Relaxed structures from a DFT study of NH3 adsorbed on bare bixbyite In2O3(111)

They can include metastable forms and reference structures, such as a clean host or a free molecule. Learned potentials proposed many of the starting structures, and made any amorphous part.

A slab (H3In48NO72), relaxed in r2SCAN+rVV10 with the first 40 atoms held:
124
Lattice="14.3236 0 0 -7.1618 12.4046 0 0 0 25" pbc="T T F"
O -0.072 6.263 5
O 1.769 9.211 5
O -1.705 9.331 5
O 3.417 6.011 5.369
O -3.668 6.436 5.37
O 0.243 12.359 5.369
O 10.505 0.03 5.508
O 8.788 2.981 5.468
O 1.933 3.287 5.507
O 5.347 3.3 5.468
O 7.343 6.12 5.468
O 9.039 9.083 5.508
In -0.003 8.268 5.784
In 6.966 1.944 5.857
In 9.152 5.06 5.857
In 5.36 5.396 5.857
In -1.804 5.543 5.966
In 3.259 8.071 5.965
In -1.462 11.191 5.966
In 10.611 2.016 6.104
In 3.6 2.203 6.105
In 1.517 5.307 6.093
In 7.268 8.181 6.105
In -3.327 8.433 6.094
In 1.802 11.065 6.093
In 0.326 2.225 6.333
In -5.4 11.005 6.333
In 5.066 11.575 6.333
O 1.904 0.682 6.372
O 12.775 1.308 6.37
O 6.798 10.41 6.373
O 5.116 0.781 6.595
O 11.085 4.04 6.595
O 5.277 7.579 6.595
O -0.346 4.232 6.854
O 3.665 9.989 6.854
O -3.326 10.585 6.854
O 1.596 7.308 7.069
O -1.633 7.364 7.07
O 0.03 10.133 7.069
O 7.224 2.194 7.956
O 5.457 5.051 7.958
O 8.809 5.156 7.959
O 10.515 1.815 8.231
O 3.472 2.383 8.234
O 7.491 8.204 8.234
O 1.929 4.864 8.367
O -3.915 8.3 8.373
O 1.978 11.64 8.371
O 0.305 1.986 8.469
O -5.598 11.153 8.473
O 5.278 11.676 8.465
In 5.349 1.287 8.752
In 12.576 1.358 8.82
In 10.529 3.989 8.753
In 5.604 7.126 8.752
In 6.852 10.221 8.827
In 2.041 0.841 8.866
In 0.005 4.126 8.982
In 7.164 4.133 8.969
In -3.587 10.343 8.976
In 3.578 10.332 8.974
In 1.736 6.904 9.113
In -2.051 7.445 9.118
In 0.307 10.452 9.119
In 8.716 1.141 9.191
In 3.794 4.277 9.185
In 8.971 6.98 9.194
O -0.314 6.278 9.481
O 1.873 8.987 9.482
O -1.571 9.534 9.481
O -1.936 3.401 9.578
O 5.184 9.03 9.581
O -3.255 12.382 9.59
O 6.827 0.061 9.712
O 10.849 5.883 9.715
O 3.799 6.464 9.7
O 5.529 3.107 9.979
O 8.869 3.217 9.987
O 7.101 6.07 9.989
O 12.706 0.949 10.862
O 1.639 0.959 10.921
O 7.13 10.545 10.877
O 0.335 4.031 11.108
O -3.841 10.095 11.097
O 3.487 10.673 11.095
O 9.04 0.682 11.346
O 3.264 4.224 11.318
O 9.203 7.49 11.355
In -0.337 6.035 11.61
O 1.542 6.949 11.597
O -1.91 7.584 11.581
In 2.089 9.087 11.615
In -1.77 9.668 11.615
O 0.359 10.256 11.581
In 7.051 0.083 11.841
In -1.537 2.951 11.84
In 10.719 6.065 11.844
In 3.716 6.243 11.825
In 5.355 9.604 11.852
In -3.837 12.262 11.862
In 11.055 0.188 11.979
In 8.622 9.49 11.983
In 1.805 2.791 12.091
In 8.958 2.87 12.087
In 5.176 3.204 12.074
In 7.356 6.327 12.089
In 14.316 0.006 12.15
O 3.817 8.225 12.441
O -1.88 11.587 12.448
O 6.984 2.144 12.485
O -1.942 4.976 12.454
O 8.973 4.969 12.483
O 5.538 5.285 12.492
O 3.697 1.83 12.614
O 10.893 2.25 12.584
O 6.918 8.318 12.583
O 5.383 11.453 12.945
O -0.006 1.974 12.967
O -5.462 11.351 12.951
N 1.819 3.662 14.286
H 0.959 3.178 14.544
H 1.763 4.628 14.587
H 2.592 3.217 14.77

A slab (H3In48NO72), relaxed in r2SCAN+rVV10 with the first 40 atoms held:
124
Lattice="14.3236 0 0 -7.1618 12.4046 0 0 0 25" pbc="T T F"
O -0.072 6.263 5
O 1.769 9.211 5
O -1.705 9.331 5
O 3.417 6.011 5.369
O -3.668 6.436 5.37
O 0.243 12.359 5.369
O 10.505 0.03 5.508
O 8.788 2.981 5.468
O 1.933 3.287 5.507
O 5.347 3.3 5.468
O 7.343 6.12 5.468
O 9.039 9.083 5.508
In -0.003 8.268 5.784
In 6.966 1.944 5.857
In 9.152 5.06 5.857
In 5.36 5.396 5.857
In -1.804 5.543 5.966
In 3.259 8.071 5.965
In -1.462 11.191 5.966
In 10.611 2.016 6.104
In 3.6 2.203 6.105
In 1.517 5.307 6.093
In 7.268 8.181 6.105
In -3.327 8.433 6.094
In 1.802 11.065 6.093
In 0.326 2.225 6.333
In -5.4 11.005 6.333
In 5.066 11.575 6.333
O 1.904 0.682 6.372
O 12.775 1.308 6.37
O 6.798 10.41 6.373
O 5.116 0.781 6.595
O 11.085 4.04 6.595
O 5.277 7.579 6.595
O -0.346 4.232 6.854
O 3.665 9.989 6.854
O -3.326 10.585 6.854
O 1.596 7.308 7.069
O -1.633 7.364 7.07
O 0.03 10.133 7.069
O 7.216 2.2 7.958
O 5.449 5.051 7.959
O 8.807 5.159 7.956
O 10.519 1.816 8.233
O 3.467 2.385 8.234
O 7.489 8.198 8.232
O 1.927 4.864 8.373
O -3.913 8.298 8.371
O 1.979 11.643 8.368
O 0.297 1.98 8.473
O -5.593 11.139 8.465
O 5.284 11.677 8.469
In 2.04 0.824 8.828
In 5.345 1.291 8.752
In 10.53 3.989 8.752
In 5.6 7.124 8.754
In 6.854 10.213 8.819
In 12.57 1.347 8.867
In -0.007 4.127 8.976
In 7.158 4.138 8.969
In -3.58 10.338 8.975
In 3.581 10.346 8.982
In 1.735 6.906 9.117
In -2.048 7.444 9.119
In 0.31 10.455 9.113
In 8.718 1.148 9.185
In 3.788 4.279 9.194
In 8.973 6.978 9.191
O -0.314 6.277 9.481
O 1.877 8.994 9.48
O -1.563 9.533 9.481
O -1.939 3.395 9.589
O 5.179 9.028 9.577
O -3.256 12.38 9.581
O 6.822 0.059 9.7
O 10.852 5.882 9.712
O 3.799 6.454 9.715
O 5.511 3.115 9.99
O 8.863 3.234 9.98
O 7.098 6.072 9.988
O 1.62 0.903 10.877
O 12.669 0.939 10.922
O 7.144 10.529 10.861
O 0.334 4.031 11.097
O -3.83 10.088 11.095
O 3.498 10.679 11.109
O 9.03 0.714 11.318
O 9.207 7.488 11.346
O 3.23 4.225 11.355
In -0.332 6.038 11.614
O 1.544 6.958 11.582
O -1.905 7.588 11.58
In 2.098 9.095 11.609
In -1.758 9.672 11.613
O 0.368 10.266 11.597
In 7.054 0.098 11.824
In 10.721 6.065 11.841
In 3.707 6.25 11.844
In 5.371 9.598 11.839
In -1.544 2.951 11.861
In -3.839 12.241 11.851
In 1.788 2.722 11.983
In 8.627 9.48 11.979
In 11.001 0.167 12.091
In 8.955 2.881 12.074
In 5.161 3.207 12.089
In 7.354 6.323 12.087
In 7.155 12.395 12.15
O -1.937 4.983 12.448
O -1.876 11.599 12.44
O 6.972 2.153 12.494
O 8.97 4.976 12.486
O 5.529 5.286 12.485
O 3.819 8.235 12.453
O 3.656 1.832 12.584
O 10.885 2.287 12.612
O 6.925 8.309 12.585
O -5.454 11.34 12.945
O 0.057 1.998 12.952
O 5.452 11.411 12.968
N 3.09 12.16 14.293
H 3.936 11.648 14.544
H 2.277 11.647 14.613
H 10.273 0.654 14.764
